Relaxed structures from a DFT study of the intrinsic stacking fault on (111) in a random zinc-blende CdTe0.5Se0.5 alloy

They can include metastable forms and reference structures, such as a clean host or a free molecule. Learned potentials proposed many of the starting structures, and made any amorphous part.

The alloy (72 Cd, 36 Se and 36 Te atoms), relaxed in r2SCAN:
144
Lattice="13.4555 -7.7685 0 0 15.5371 0 -2.2426 1.2948 21.9813" pbc="T T T"
Cd 0.023 2.486 0.338
Cd 9.116 2.568 0.305
Cd 11.315 6.435 0.406
Cd 0.052 10.478 0.355
Cd 2.309 -1.299 0.473
Cd 11.04 -1.256 0.49
Cd 4.419 2.51 0.508
Cd 2.189 6.315 0.489
Cd 4.369 10.455 0.451
Cd 6.74 -1.156 0.587
Cd 6.752 6.496 0.634
Cd 8.919 10.355 0.675
Te 8.912 2.539 3.14
Se 2.344 -1.26 3.18
Se 4.48 2.542 3.19
Te 0.001 2.576 3.161
Se 2.294 6.426 3.164
Te 11.157 6.502 3.223
Te 0.079 10.405 3.19
Te 11.146 -1.35 3.301
Se 6.713 -1.272 3.274
Se 6.711 6.484 3.29
Se 8.899 10.341 3.344
Te 4.514 10.411 3.257
Cd 2.337 3.901 4.01
Cd 6.62 3.917 4.031
Cd 0.109 7.702 4.036
Cd 4.464 7.702 4.044
Cd 4.516 0.014 4.122
Cd 0.126 15.455 4.061
Cd 11.124 -4.02 4.231
Cd 6.8 -3.784 4.21
Cd 11.176 3.84 4.151
Cd 8.843 7.814 4.241
Cd 2.286 11.824 4.244
Cd 8.855 -0.028 4.29
Se 4.567 -0.1 6.817
Te 2.226 3.848 6.821
Se 11.119 -3.925 6.902
Se 6.755 -3.83 6.893
Te 6.731 3.837 6.865
Te -0.028 7.782 6.861
Te 4.542 7.858 6.867
Se 8.932 7.854 6.923
Se 2.348 11.733 6.912
Te -0.009 15.518 6.875
Se 8.909 -0.062 6.953
Te 11.174 3.863 6.958
Cd 2.408 1.174 7.697
Cd -0.13 5.103 7.743
Cd 4.564 -2.592 7.825
Cd 8.956 -2.603 7.757
Cd 6.699 1.164 7.826
Cd 4.462 5.216 7.812
Cd 8.93 5.344 7.837
Cd 11.125 9.101 7.812
Cd 2.239 9.201 7.777
Cd 0.112 12.858 7.793
Cd 11.075 1.198 7.885
Cd 6.825 9.211 7.857
Se 4.584 -2.612 10.519
Te 2.298 1.222 10.507
Se 6.774 1.239 10.502
Se 8.954 5.213 10.504
Se 6.781 9.137 10.542
Se 11.108 9.052 10.494
Te 8.924 -2.597 10.585
Se 11.148 1.302 10.565
Te -0.066 5.188 10.566
Te 4.566 5.189 10.611
Te 2.271 9.121 10.602
Te -0.018 12.914 10.599
Cd -0.111 2.469 11.341
Cd 8.937 2.631 11.287
Cd 4.632 2.502 11.439
Cd 11.108 6.538 11.367
Cd 6.864 6.611 11.399
Cd 2.39 14.106 11.449
Cd 6.644 -1.231 11.539
Cd 8.975 10.283 11.547
Cd 4.619 10.423 11.505
Cd 11.141 -1.172 11.56
Cd 2.252 6.463 11.56
Cd -0.13 10.274 11.555
Te 9.018 2.532 14.116
Se 8.911 -5.131 14.221
Se 6.725 -1.343 14.223
Se 11.153 -1.272 14.225
Te -0.047 2.633 14.154
Se 2.207 6.546 14.229
Te 11.191 6.516 14.197
Te 6.748 6.613 14.226
Se 0.033 10.255 14.224
Se 4.492 10.372 14.186
Te 4.528 2.562 14.251
Te 2.348 14.145 14.268
Cd 11.086 -3.814 15.041
Cd -0.066 7.705 15.042
Cd 8.918 -0.107 15.127
Cd 0.07 0.006 15.148
Cd 11.344 3.827 15.064
Cd 2.238 4.016 15.067
Cd 6.813 3.951 15.132
Cd 4.372 7.858 15.094
Cd 2.238 11.472 15.143
Cd 6.679 11.645 15.053
Cd 4.625 -0.065 15.287
Cd 9.005 7.947 15.285
Se 6.651 11.649 17.73
Se 8.85 -0.049 17.808
Se 4.499 7.878 17.775
Se 2.322 11.606 17.832
Te 11.122 -3.89 17.876
Se 4.543 -0.061 17.949
Te 2.273 3.877 17.895
Te 6.757 3.905 17.944
Te 11.249 3.872 17.88
Te -0.002 7.754 17.856
Se 8.939 7.859 17.944
Te 0.067 -0.023 17.967
Cd 8.761 -2.571 18.683
Cd 11.039 1.177 18.719
Cd 4.484 5.4 18.738
Cd 2.336 9.102 18.744
Cd 6.687 9.142 18.66
Cd 4.501 12.905 18.69
Cd 6.718 1.202 18.84
Cd 9.02 5.337 18.82
Cd 0.172 12.83 18.833
Cd 2.414 1.24 18.932
Cd -0.024 5.142 18.923
Cd 11.159 9.007 18.896
Te 8.913 -2.607 21.5
Te 4.473 -2.507 21.53
Se 6.672 1.312 21.516
Te 11.149 1.286 21.54
Se 9.04 5.215 21.492
Te 6.753 9.074 21.498
Se 0.003 13.029 21.503
Se 2.265 1.283 21.618
Se -0.001 5.083 21.591
Te 4.472 5.18 21.558
Te 2.208 9.059 21.562
Se -2.162 16.753 21.564

The alloy (72 Cd, 36 Se and 36 Te atoms), relaxed in r2SCAN:
144
Lattice="13.4555 -7.7685 0 0 15.5371 0 0 -2.5895 21.9819" pbc="T T T"
Cd 2.28 -1.306 0.273
Cd 11.06 -1.26 0.432
Cd 0.023 2.467 0.4
Cd 2.194 6.312 0.402
Cd 0.029 10.464 0.362
Cd 6.733 -1.168 0.514
Cd 4.417 2.52 0.459
Cd 9.119 2.591 0.484
Cd 6.743 6.52 0.485
Cd 11.327 6.432 0.603
Cd 4.388 10.419 0.615
Cd 8.941 -5.181 0.675
Te 2.252 -1.293 3.111
Se 4.535 2.559 3.139
Te 13.414 -5.252 3.234
Se 6.74 -1.299 3.194
Te 11.096 -1.331 3.236
Se 8.983 2.601 3.178
Te 13.397 2.636 3.195
Te 2.307 6.472 3.224
Se 8.936 -5.187 3.34
Te 6.776 6.524 3.287
Se 11.179 6.454 3.288
Se 4.559 10.413 3.282
Cd 4.573 0.036 3.988
Cd 6.74 3.795 3.995
Cd 6.759 -3.831 4.137
Cd 13.415 -0.028 4.12
Cd 8.835 0.099 4.098
Cd 2.348 3.778 4.081
Cd 2.328 11.612 4.094
Cd 13.385 -7.901 4.221
Cd 11.082 3.935 4.211
Cd 9.081 7.826 4.23
Cd 4.522 7.919 4.24
Cd 11.118 -3.949 4.26
Se 6.812 -3.975 6.829
Te 4.461 -0.034 6.804
Te 6.79 3.957 6.832
Se 13.36 -7.81 6.891
Se 11.165 -3.954 6.934
Te 8.961 -0.029 6.913
Te 13.417 -0.012 6.937
Te 2.216 3.88 6.892
Se 11.167 3.97 6.899
Se 4.591 7.842 6.911
Se 9.007 7.812 6.908
Te 2.222 11.646 6.9
Cd 4.65 -2.701 7.7
Cd 11.204 -6.486 7.761
Cd 8.959 -2.724 7.818
Cd 2.109 1.198 7.762
Cd 6.676 1.339 7.833
Cd 11.183 1.47 7.837
Cd 13.346 5.221 7.814
Cd 4.498 5.307 7.764
Cd 2.355 8.972 7.786
Cd 6.809 9.06 7.816
Cd 13.317 -2.675 7.874
Cd 9.059 5.311 7.855
Te 4.541 -2.652 10.509
Se 9.022 -2.645 10.499
Se 11.2 1.334 10.505
Se 9.018 5.25 10.538
Se 13.342 5.173 10.495
Se 6.824 9.043 10.514
Te 11.166 -6.48 10.587
Se 13.39 -2.576 10.556
Te 2.173 1.299 10.582
Te 6.798 1.305 10.626
Te 4.514 5.24 10.592
Te 2.228 9.035 10.594
Cd 11.181 -1.249 11.286
Cd 2.127 -1.423 11.353
Cd 6.882 -1.386 11.444
Cd 9.104 2.725 11.394
Cd 13.355 2.657 11.363
Cd 4.634 10.23 11.447
Cd 8.884 -5.115 11.536
Cd 2.112 6.394 11.55
Cd 11.207 6.399 11.549
Cd 6.859 6.54 11.504
Cd 13.38 -5.047 11.555
Cd 4.489 2.589 11.566
Te 11.27 -1.358 14.114
Se 8.968 -5.236 14.221
Se 13.391 -5.154 14.22
Te 2.201 -1.263 14.164
Te 13.441 2.634 14.193
Se 4.455 2.671 14.233
Te 8.986 2.723 14.221
Se 2.268 6.373 14.22
Se 6.737 6.482 14.185
Se 11.147 6.517 14.222
Te 6.779 -1.33 14.258
Te 4.593 10.275 14.268
Cd 13.328 -7.7 15.019
Cd 2.175 3.82 15.035
Cd 11.154 -3.995 15.131
Cd 4.487 0.136 15.051
Cd 9.068 0.063 15.127
Cd 6.622 3.974 15.115
Cd 4.479 7.595 15.111
Cd 0.128 7.72 15.073
Cd 8.919 7.756 15.065
Cd 2.31 11.65 15.183
Cd 6.879 -3.957 15.303
Cd 11.247 4.05 15.271
Se 8.888 7.763 17.744
Se 11.074 -3.93 17.812
Te 2.238 3.868 17.846
Se 6.758 3.995 17.797
Se 4.563 7.738 17.799
Te 13.357 -7.779 17.852
Te 4.52 0.01 17.879
Te 9.022 0.025 17.94
Se 11.174 3.951 17.929
Te 0.018 7.781 17.892
Se 6.807 -3.955 17.967
Te 2.292 11.613 18.002
Cd 11.007 -6.457 18.677
Cd 13.274 -2.695 18.675
Cd 6.749 1.502 18.737
Cd 4.576 5.242 18.7
Cd 8.959 5.259 18.677
Cd 6.732 9.008 18.712
Cd 8.962 -2.655 18.875
Cd 4.663 -2.635 18.878
Cd 2.205 1.247 18.903
Cd 11.248 1.461 18.898
Cd 13.361 5.127 18.887
Cd 2.42 8.91 18.861
Te 11.176 -6.501 21.494
Te 13.394 -2.59 21.489
Te 4.436 5.212 21.513
Te 9.065 5.185 21.517
Se 2.274 9.069 21.532
Se 4.511 -2.591 21.554
Se 8.921 -2.523 21.555
Se 2.219 1.178 21.572
Te 6.747 1.271 21.558
Se 11.259 1.359 21.579
Te 6.696 9.105 21.56
Se 0.013 12.87 21.554

The alloy (72 Cd, 36 Se and 36 Te atoms), relaxed in r2SCAN:
144
Lattice="13.4555 -7.7685 0 0 15.5371 0 2.2426 1.2948 21.9811" pbc="T T T"
Cd 4.391 2.509 0.336
Cd 0.044 10.449 0.326
Cd 2.281 14.238 0.316
Cd 2.161 6.284 0.432
Cd 6.744 -1.151 0.547
Cd 9.121 2.57 0.475
Cd 11.344 6.445 0.543
Cd 4.375 10.433 0.453
Cd 8.925 10.386 0.455
Cd 13.485 -5.281 0.575
Cd 6.741 6.493 0.581
Cd 11.085 -1.245 0.67
Se 6.825 -1.225 3.232
Te 4.477 2.584 3.159
Se 9.013 2.553 3.167
Te 13.382 2.563 3.156
Se 6.796 6.459 3.234
Se 11.216 6.481 3.218
Te 2.186 14.274 3.158
Se 13.403 -5.21 3.271
Se 11.168 -1.295 3.335
Te 2.194 6.386 3.26
Te 4.539 10.396 3.26
Te 8.999 10.401 3.263
Cd 6.844 3.892 3.958
Cd 4.578 -0.071 4.069
Cd 11.111 3.95 4.067
Cd 4.575 7.686 4.079
Cd 9.001 7.701 4.062
Cd 11.306 -3.829 4.204
Cd 9.002 0.048 4.163
Cd 13.355 -0.04 4.231
Cd 2.141 3.736 4.241
Cd 13.338 7.813 4.203
Cd 2.184 11.642 4.166
Cd 6.775 11.832 4.234
Se 9.051 -0.092 6.846
Te 6.713 3.842 6.785
Se 11.249 -3.84 6.889
Se 13.402 -0.061 6.912
Te 4.466 -0.02 6.881
Se 2.143 3.84 6.905
Te 11.214 3.847 6.889
Te 4.454 7.774 6.894
Te 9.041 7.851 6.881
Se 13.417 7.855 6.893
Se 6.839 11.733 6.907
Te 2.199 11.645 6.97
Cd 13.44 -2.591 7.747
Cd 6.882 1.182 7.701
Cd 4.362 5.083 7.74
Cd 9.057 -2.598 7.821
Cd 11.203 1.162 7.821
Cd 2.144 1.328 7.815
Cd 8.928 5.208 7.821
Cd 13.413 5.361 7.845
Cd 6.734 9.202 7.773
Cd 4.605 12.856 7.795
Cd 2.093 8.972 7.878
Cd 11.322 9.208 7.863
Se 9.066 -2.613 10.518
Te 6.779 1.225 10.51
Se 11.261 1.237 10.5
Se 2.133 1.283 10.495
Se 13.435 5.217 10.511
Se 11.263 9.132 10.545
Te 13.407 -2.597 10.576
Te 4.416 5.182 10.565
Te 9.042 5.19 10.616
Se 2.171 9.073 10.558
Te 6.756 9.126 10.602
Te 4.471 12.916 10.601
Cd 4.371 2.466 11.348
Cd 13.418 2.633 11.288
Cd 9.119 2.501 11.436
Cd 11.343 6.608 11.408
Cd 2.138 14.305 11.365
Cd 13.454 -5.254 11.544
Cd 6.877 -1.427 11.457
Cd 11.129 -1.235 11.535
Cd 2.167 6.599 11.55
Cd 4.349 10.274 11.55
Cd 9.106 10.425 11.511
Cd 6.728 6.467 11.559
Te 13.506 2.526 14.115
Se 13.39 -5.141 14.217
Se 11.214 -1.355 14.219
Te 4.446 2.633 14.159
Te 9.016 2.572 14.25
Se 2.179 6.5 14.216
Se 6.691 6.556 14.227
Te 11.233 6.605 14.235
Se 4.506 10.258 14.219
Se 8.989 10.375 14.192
Te 2.227 14.281 14.194
Te 6.838 -1.378 14.278
Cd 2.11 3.953 15.007
Cd 4.415 7.707 15.04
Cd 11.175 -3.895 15.084
Cd 13.397 -0.112 15.127
Cd 11.308 3.942 15.142
Cd 6.726 4.028 15.072
Cd 8.86 7.86 15.096
Cd 6.72 11.472 15.111
Cd 2.365 11.598 15.077
Cd 4.549 0.007 15.165
Cd 9.13 -0.053 15.279
Cd 13.498 7.936 15.283
Se 11.162 -3.884 17.764
Se 13.313 -0.047 17.81
Te 2.128 3.868 17.839
Se 8.991 7.876 17.777
Se 6.798 11.597 17.798
Se 9.067 -0.044 17.94
Te 6.756 3.899 17.899
Te 4.468 7.754 17.853
Se 13.429 7.839 17.943
Te 2.249 11.647 17.894
Te 4.521 -0.024 17.984
Te 11.26 3.891 17.956
Cd 8.971 -2.626 18.629
Cd 13.279 -2.549 18.725
Cd 8.999 5.393 18.736
Cd 2.045 8.942 18.703
Cd 6.818 9.098 18.723
Cd 11.19 9.127 18.659
Cd 4.652 12.81 18.809
Cd 6.907 1.232 18.857
Cd 11.222 1.213 18.923
Cd 2.153 1.262 18.923
Cd 4.415 5.128 18.892
Cd 13.486 5.342 18.894
Te 8.916 -2.49 21.46
Se 6.76 1.261 21.533
Te 15.608 1.271 21.521
Te 6.676 9.042 21.54
Te 11.275 9.034 21.495
Se 4.484 12.988 21.477
Te 13.487 -2.552 21.551
Se 2.276 1.274 21.594
Se 11.214 1.322 21.613
Se 4.413 5.054 21.558
Te 9 5.156 21.555
Se 13.505 5.237 21.573

The alloy (72 Cd, 36 Se and 36 Te atoms), relaxed in r2SCAN:
144
Lattice="13.4555 -7.7685 0 0 15.5371 0 0 -2.5895 21.9826" pbc="T T T"
Cd 2.25 1.253 0.301
Cd 11.072 1.391 0.342
Cd 0.082 5.127 0.397
Cd 2.217 9.204 0.395
Cd 0.003 12.959 0.371
Cd 4.396 -2.549 0.502
Cd 6.706 1.16 0.46
Cd 6.769 9.055 0.488
Cd 11.338 -6.533 0.616
Cd 8.965 -2.497 0.601
Cd 4.389 5.117 0.554
Cd 9.106 5.127 0.587
Te 2.25 1.291 3.133
Se 6.734 1.275 3.14
Se 4.561 -2.579 3.181
Te 13.402 -2.635 3.212
Te 11.085 1.362 3.173
Se 4.536 5.149 3.225
Te 13.415 5.221 3.207
Te 2.294 9.064 3.217
Se 11.187 -6.473 3.299
Se 8.924 -2.603 3.272
Se 8.981 5.185 3.258
Te 6.786 9.042 3.3
Cd 4.577 -0.037 3.991
Cd 6.762 3.839 3.965
Cd 8.843 -0.065 4.096
Cd 13.384 0.038 4.096
Cd 2.342 3.936 4.1
Cd 2.351 11.76 4.086
Cd 13.387 -7.676 4.217
Cd 11.078 -3.935 4.192
Cd 6.723 -3.815 4.179
Cd 4.524 7.631 4.219
Cd 9.079 7.681 4.213
Cd 11.116 3.952 4.284
Te 4.465 -0.047 6.81
Te 6.801 3.973 6.809
Se 13.366 -7.757 6.889
Se 6.798 -3.985 6.869
Se 11.142 -3.945 6.882
Te 8.978 -0.061 6.914
Te 13.405 -0.005 6.917
Te 2.204 3.915 6.91
Se 4.588 7.775 6.894
Se 9.005 7.776 6.895
Te 2.232 11.667 6.896
Se 11.191 3.983 6.957
Cd 11.183 -6.469 7.73
Cd 4.649 -2.698 7.748
Cd 2.364 8.967 7.724
Cd 8.952 -2.743 7.843
Cd 2.127 1.226 7.756
Cd 6.694 1.341 7.783
Cd 11.184 1.467 7.848
Cd 4.508 5.272 7.818
Cd 13.374 5.267 7.813
Cd 6.797 9.023 7.785
Cd 13.281 -2.666 7.863
Cd 9.061 5.3 7.891
Te 4.537 -2.656 10.546
Se 9.022 -2.655 10.517
Se 13.376 -2.573 10.545
Se 11.2 1.329 10.513
Se 13.352 5.187 10.494
Te 2.23 9.032 10.542
Se 6.819 9.028 10.496
Te 11.157 -6.477 10.561
Te 2.178 1.307 10.578
Te 6.803 1.308 10.587
Te 4.52 5.226 10.632
Se 9.016 5.243 10.566
Cd 11.176 -1.251 11.303
Cd 13.366 2.66 11.335
Cd 2.127 -1.407 11.368
Cd 6.885 -1.372 11.437
Cd 9.102 2.713 11.407
Cd 4.629 10.209 11.438
Cd 8.874 -5.131 11.534
Cd 13.371 -5.048 11.538
Cd 2.103 6.402 11.524
Cd 11.213 6.409 11.542
Cd 6.862 6.545 11.526
Cd 4.501 2.566 11.58
Te 11.262 -1.354 14.131
Se 8.966 -5.241 14.219
Se 13.386 -5.149 14.204
Te 2.202 -1.246 14.179
Te 13.445 2.636 14.166
Se 4.458 2.663 14.243
Te 8.989 2.714 14.231
Se 2.265 6.382 14.197
Se 6.737 6.485 14.207
Se 11.152 6.527 14.216
Te 6.775 -1.317 14.251
Te 4.583 10.265 14.259
Cd 13.325 -7.687 15.03
Cd 2.171 3.829 15.007
Cd 11.152 -3.998 15.129
Cd 4.491 0.136 15.088
Cd 6.625 3.969 15.114
Cd 4.469 7.591 15.125
Cd 0.131 7.726 15.062
Cd 8.926 7.755 15.078
Cd 9.058 0.057 15.156
Cd 11.257 4.057 15.249
Cd 2.306 11.656 15.165
Cd 6.87 -3.951 15.27
Se 11.082 -3.943 17.814
Te 2.233 3.89 17.818
Se 6.764 3.973 17.797
Se 4.543 7.728 17.815
Se 8.906 7.753 17.757
Te 13.368 -7.753 17.864
Se 6.792 -3.956 17.932
Te 4.53 0.001 17.915
Se 11.191 3.958 17.908
Te 0.025 7.791 17.879
Te 9.004 -0.003 17.967
Te 2.274 11.628 17.983
Cd 11.017 -6.458 18.713
Cd 13.272 -2.681 18.663
Cd 4.583 5.216 18.691
Cd 8.967 5.235 18.664
Cd 6.729 9.008 18.659
Cd 6.752 1.497 18.787
Cd 11.238 1.46 18.846
Cd 4.65 -2.664 18.88
Cd 8.954 -2.701 18.872
Cd 2.223 1.288 18.89
Cd 13.36 5.156 18.888
Cd 2.409 8.945 18.865
Te 11.174 -6.499 21.536
Se 8.933 -2.612 21.549
Te 13.393 -2.563 21.474
Se 11.251 1.346 21.518
Te 9.059 5.148 21.5
Te 4.469 5.16 21.501
Se 2.24 9.135 21.537
Te 6.707 9.113 21.495
Se 4.487 -2.624 21.554
Se 2.257 1.24 21.552
Te 6.753 1.274 21.614
Se 0.014 12.929 21.551

The alloy (72 Cd, 36 Se and 36 Te atoms), relaxed in r2SCAN:
144
Lattice="13.4555 -7.7685 0 0 15.5371 0 2.2426 1.2948 21.9825" pbc="T T T"
Cd 2.253 1.263 0.335
Cd 11.08 1.359 0.365
Cd 13.469 5.202 0.359
Cd 6.76 9.076 0.435
Cd 2.185 9.21 0.37
Cd 6.714 1.14 0.496
Cd 0.092 5.136 0.494
Cd 4.369 5.098 0.546
Cd 9.09 5.117 0.517
Cd 4.39 12.991 0.51
Cd 8.966 -2.485 0.627
Cd 11.359 9.017 0.565
Se 6.761 1.231 3.18
Te 2.256 1.306 3.173
Te 11.103 1.288 3.199
Se 4.504 5.109 3.214
Se 8.959 5.172 3.182
Te 13.44 5.262 3.191
Te 2.235 9.085 3.19
Te 6.771 9.07 3.241
Se 11.229 9.084 3.242
Se 4.545 12.962 3.19
Se 8.934 -2.593 3.3
Te 13.439 -2.617 3.32
Cd 6.754 3.823 3.921
Cd 4.57 -0.041 4.025
Cd 9.098 7.695 4.043
Cd 11.123 3.939 4.124
Cd 4.491 7.633 4.06
Cd 2.344 11.754 4.108
Cd 11.08 -3.948 4.196
Cd 8.864 -0.081 4.213
Cd 2.355 3.911 4.246
Cd 6.716 11.738 4.175
Cd 13.408 0.054 4.262
Cd 13.386 7.884 4.262
Te 4.471 -0.014 6.848
Te 6.701 3.832 6.76
Se 11.197 -3.87 6.883
Se 9.027 -0.126 6.89
Se 13.403 -0.043 6.934
Te 11.241 3.845 6.937
Se 2.185 3.88 6.908
Te 4.429 7.765 6.882
Te 9.06 7.847 6.868
Se 13.435 7.883 6.942
Te 2.225 11.658 6.922
Se 6.822 11.703 6.861
Cd 13.418 -2.604 7.675
Cd 6.868 1.185 7.715
Cd 6.727 9.177 7.738
Cd 9.017 -2.635 7.841
Cd 11.185 1.149 7.83
Cd 2.178 1.362 7.808
Cd 4.392 5.099 7.791
Cd 8.924 5.199 7.789
Cd 13.454 5.371 7.845
Cd 4.619 12.862 7.774
Cd 2.097 8.998 7.885
Cd 11.316 9.201 7.905
Se 9.058 -2.627 10.532
Te 13.398 -2.6 10.523
Te 6.774 1.232 10.521
Se 11.258 1.233 10.51
Se 2.143 1.299 10.491
Se 13.451 5.217 10.51
Te 4.427 5.191 10.601
Te 9.039 5.187 10.592
Se 2.171 9.088 10.56
Te 6.757 9.119 10.575
Se 11.264 9.131 10.577
Te 4.477 12.922 10.578
Cd 13.413 2.636 11.297
Cd 4.371 2.471 11.372
Cd 9.119 2.506 11.438
Cd 11.344 6.593 11.396
Cd 2.151 14.318 11.352
Cd 13.463 -5.237 11.542
Cd 6.874 -1.425 11.455
Cd 11.132 -1.246 11.527
Cd 2.146 6.6 11.521
Cd 4.361 10.282 11.535
Cd 9.092 10.412 11.526
Cd 6.749 6.475 11.572
Te 13.501 2.529 14.127
Se 13.393 -5.129 14.216
Se 11.209 -1.357 14.214
Te 4.439 2.635 14.181
Se 2.167 6.501 14.192
Se 6.699 6.551 14.236
Te 11.228 6.596 14.224
Se 4.511 10.261 14.204
Se 8.979 10.363 14.208
Te 2.232 14.285 14.179
Te 6.828 -1.387 14.273
Te 9.011 2.568 14.252
Cd 2.107 3.967 15.028
Cd 4.407 7.705 15.002
Cd 11.168 -3.897 15.076
Cd 13.392 -0.115 15.125
Cd 6.727 4.024 15.083
Cd 8.867 7.849 15.12
Cd 6.715 11.472 15.129
Cd 2.371 11.603 15.063
Cd 4.55 0.004 15.171
Cd 11.298 3.942 15.154
Cd 9.116 -0.063 15.272
Cd 13.494 7.936 15.251
Se 11.155 -3.889 17.756
Se 13.319 -0.054 17.808
Te 4.474 7.769 17.813
Se 9.005 7.855 17.801
Se 6.794 11.609 17.818
Se 9.033 -0.058 17.933
Te 2.145 3.905 17.861
Te 6.757 3.888 17.912
Se 13.436 7.835 17.911
Te 2.271 11.667 17.881
Te 4.526 -0.022 17.986
Te 11.247 3.887 17.966
Cd 11.211 9.124 18.649
Cd 8.976 -2.632 18.653
Cd 13.261 -2.56 18.731
Cd 2.058 8.961 18.659
Cd 6.821 9.096 18.696
Cd 8.985 5.374 18.78
Cd 6.893 1.23 18.897
Cd 11.196 1.191 18.873
Cd 2.153 1.274 18.872
Cd 4.451 5.172 18.899
Cd 13.489 5.335 18.858
Cd 4.657 12.828 18.853
Te 8.953 -2.511 21.487
Se 2.276 1.282 21.534
Te 15.629 1.294 21.47
Se 13.508 5.206 21.531
Te 6.694 9.038 21.506
Te 11.304 9.041 21.481
Se 4.486 13.023 21.523
Te 13.431 -2.583 21.558
Se 6.727 1.267 21.573
Se 11.176 1.272 21.551
Se 4.472 5.122 21.561
Te 8.973 5.133 21.606

The alloy (72 Cd, 36 Se and 36 Te atoms), relaxed in r2SCAN:
144
Lattice="13.4555 -7.7685 0 0 15.5371 0 -2.2426 1.2948 21.9821" pbc="T T T"
Cd 2.278 1.241 0.314
Cd 11.058 1.372 0.317
Cd 0.081 5.128 0.399
Cd 2.208 9.23 0.385
Cd 0.027 12.945 0.356
Cd 6.7 1.137 0.536
Cd 4.396 5.101 0.516
Cd 6.781 9.073 0.459
Cd 11.321 -6.525 0.557
Cd 8.957 -2.48 0.649
Cd 9.081 5.132 0.569
Cd 4.385 12.999 0.565
Te 2.323 1.267 3.146
Te 11.05 1.307 3.144
Se 6.723 1.245 3.225
Te -0.045 5.135 3.216
Se 4.554 5.134 3.182
Se 8.939 5.212 3.238
Te 2.275 9.115 3.208
Se 11.16 9.069 3.235
Te 0.011 12.958 3.187
Se 4.532 -2.558 3.253
Se 8.914 -2.573 3.324
Te 6.806 9.077 3.268
Cd 6.758 3.825 3.996
Cd -0.077 0.105 4.069
Cd 2.361 3.928 4.064
Cd 11.103 3.94 4.114
Cd 4.523 7.639 4.072
Cd -0.073 7.824 4.073
Cd 11.074 -3.949 4.164
Cd 6.7 -3.8 4.202
Cd 4.594 -0.057 4.186
Cd 8.841 -0.051 4.233
Cd 9.076 7.701 4.225
Cd 2.367 11.755 4.24
Te 6.768 3.823 6.843
Se 11.098 -3.91 6.85
Se 6.731 -3.848 6.888
Se 4.584 -0.121 6.872
Se 8.91 -0.061 6.908
Te -0.037 0.021 6.882
Te 2.224 3.851 6.867
Te 11.175 3.879 6.926
Te -0.066 7.799 6.894
Te 4.546 7.839 6.89
Se 8.979 7.836 6.916
Se 2.367 11.712 6.91
Cd 8.935 -2.599 7.716
Cd 2.409 1.166 7.697
Cd -0.157 5.105 7.733
Cd 0.123 12.873 7.734
Cd 11.117 -6.396 7.84
Cd 6.721 1.162 7.836
Cd 4.496 5.189 7.809
Cd 2.234 9.184 7.784
Cd 6.85 9.185 7.83
Cd 4.564 -2.615 7.866
Cd 11.041 1.224 7.891
Cd 8.947 5.342 7.856
Se 4.577 -2.623 10.55
Te 2.294 1.217 10.511
Se 6.779 1.238 10.511
Se 8.955 5.214 10.516
Se 6.787 9.132 10.526
Se 11.106 9.073 10.512
Te -0.015 12.917 10.55
Te 8.918 -2.595 10.55
Se 11.132 1.315 10.566
Te -0.076 5.191 10.56
Te 4.577 5.179 10.608
Te 2.269 9.117 10.608
Cd 8.929 2.638 11.312
Cd 11.122 6.543 11.341
Cd -0.104 2.478 11.355
Cd 4.63 2.494 11.442
Cd 6.864 6.614 11.404
Cd 6.649 -1.237 11.537
Cd 11.127 -1.167 11.542
Cd 2.256 6.451 11.545
Cd -0.135 10.287 11.538
Cd 8.962 10.296 11.548
Cd 4.626 10.404 11.514
Cd 2.375 14.102 11.455
Te 9.023 2.53 14.137
Se 8.906 -5.128 14.22
Se 6.731 -1.356 14.221
Se 11.145 -1.268 14.207
Te -0.04 2.64 14.168
Se 2.214 6.542 14.216
Te 11.207 6.518 14.17
Te 6.749 6.602 14.23
Se 0.026 10.264 14.208
Se 4.499 10.358 14.198
Te 4.531 2.562 14.254
Te 2.339 14.149 14.272
Cd 11.082 -3.807 15.029
Cd -0.065 7.706 15.003
Cd 8.913 -0.113 15.136
Cd 11.347 3.842 15.071
Cd 6.815 3.943 15.149
Cd 2.247 4.022 15.082
Cd 4.375 7.842 15.11
Cd 2.237 11.469 15.123
Cd 6.678 11.639 15.077
Cd 0.063 0.011 15.168
Cd 4.632 -0.071 15.27
Cd 9.019 7.938 15.253
Se 8.837 -0.049 17.818
Te -0.008 7.77 17.815
Se 4.51 7.845 17.793
Se 2.312 11.608 17.814
Se 6.654 11.645 17.756
Te 11.113 -3.867 17.865
Se 4.549 -0.071 17.93
Te 2.28 3.883 17.91
Te 11.241 3.913 17.887
Se 8.953 7.842 17.911
Te 0.034 -0.012 17.984
Te 6.767 3.883 17.962
Cd 6.716 9.116 18.63
Cd 8.764 -2.565 18.713
Cd 11.035 1.206 18.658
Cd 2.337 9.099 18.701
Cd 4.484 12.902 18.679
Cd 4.509 5.366 18.783
Cd 0.181 12.837 18.844
Cd 2.414 1.222 18.887
Cd 6.703 1.187 18.874
Cd -0.029 5.167 18.89
Cd 8.995 5.346 18.862
Cd 11.119 9.044 18.899
Te 8.916 -2.59 21.537
Te 4.456 -2.512 21.517
Te 11.156 1.322 21.469
Se 9.007 5.228 21.533
Te 2.221 9.05 21.51
Te 6.805 9.026 21.463
Se 0.023 13.033 21.514
Se 2.261 1.25 21.562
Se 6.668 1.268 21.551
Se 0.005 5.111 21.551
Te 4.51 5.12 21.611
Se 11.238 9.045 21.562
